Relaxed crystal structures

SrPo (Fm-3m), relaxed in HSEsol:
{"group": "Fm-3m", "cell": {"a": 6.772}, "sites": [["Sr", "4a", 0, 0, 0], ["Po", "4b", 0.5, 0.5, 0.5]]}

BaPo (F-43m), relaxed in HSEsol:
{"group": "F-43m", "cell": {"a": 7.889}, "sites": [["Ba", "4a", 0, 0, 0], ["Po", "4c", 0.25, 0.25, 0.25]]}

LiAlPo2 (I-42d), relaxed in HSEsol:
{"group": "I-42d", "cell": {"a": 6.532, "c": 12.052}, "sites": [["Li", "4a", 0, 0, 0], ["Al", "4b", 0, 0, 0.5], ["Po", "8d", 0.2645, 0.25, 0.125]]}

CsLaPo2 (R3m), relaxed in HSEsol:
{"group": "R3m", "cell": {"a": 4.769, "c": 27.227}, "sites": [["La", "3a", 0, 0, 0], ["Cs", "3a", 0, 0, 0.1688], ["Po", "3a", 0, 0, 0.4003], ["Po", "3a", 0, 0, 0.5999]]}

CsAcPo2 (R3m), relaxed in HSEsol:
{"group": "R3m", "cell": {"a": 4.902, "c": 27.402}, "sites": [["Ac", "3a", 0, 0, 0], ["Cs", "3a", 0, 0, 0.1689], ["Po", "3a", 0, 0, 0.4022], ["Po", "3a", 0, 0, 0.5979]]}

KAlPoTe (I212121), relaxed in HSEsol:
{"group": "I2_12_12_1", "cell": {"a": 7.944, "b": 7.856, "c": 9.416}, "sites": [["K", "4c", 0, 0.25, 0.1457], ["Al", "4c", 0, 0.25, 0.6289], ["Te", "4a", 0.6613, 0, 0.25], ["Po", "4b", 0.25, 0.9215, 0]]}

CsLuPoTe (I212121), relaxed in HSEsol:
{"group": "I2_12_12_1", "cell": {"a": 8.647, "b": 8.579, "c": 10.394}, "sites": [["Cs", "4c", 0, 0.25, 0.1382], ["Lu", "4c", 0, 0.25, 0.6295], ["Te", "4a", 0.6647, 0, 0.25], ["Po", "4b", 0.25, 0.9214, 0]]}

CaMgPoTe (I212121), relaxed in HSEsol:
{"group": "I2_12_12_1", "cell": {"a": 6.916, "b": 6.943, "c": 13.115}, "sites": [["Ca", "4c", 0, 0.25, 0.1294], ["Mg", "4c", 0, 0.25, 0.629], ["Te", "4a", 0.7174, 0, 0.25], ["Po", "4b", 0.25, 0.9693, 0]]}
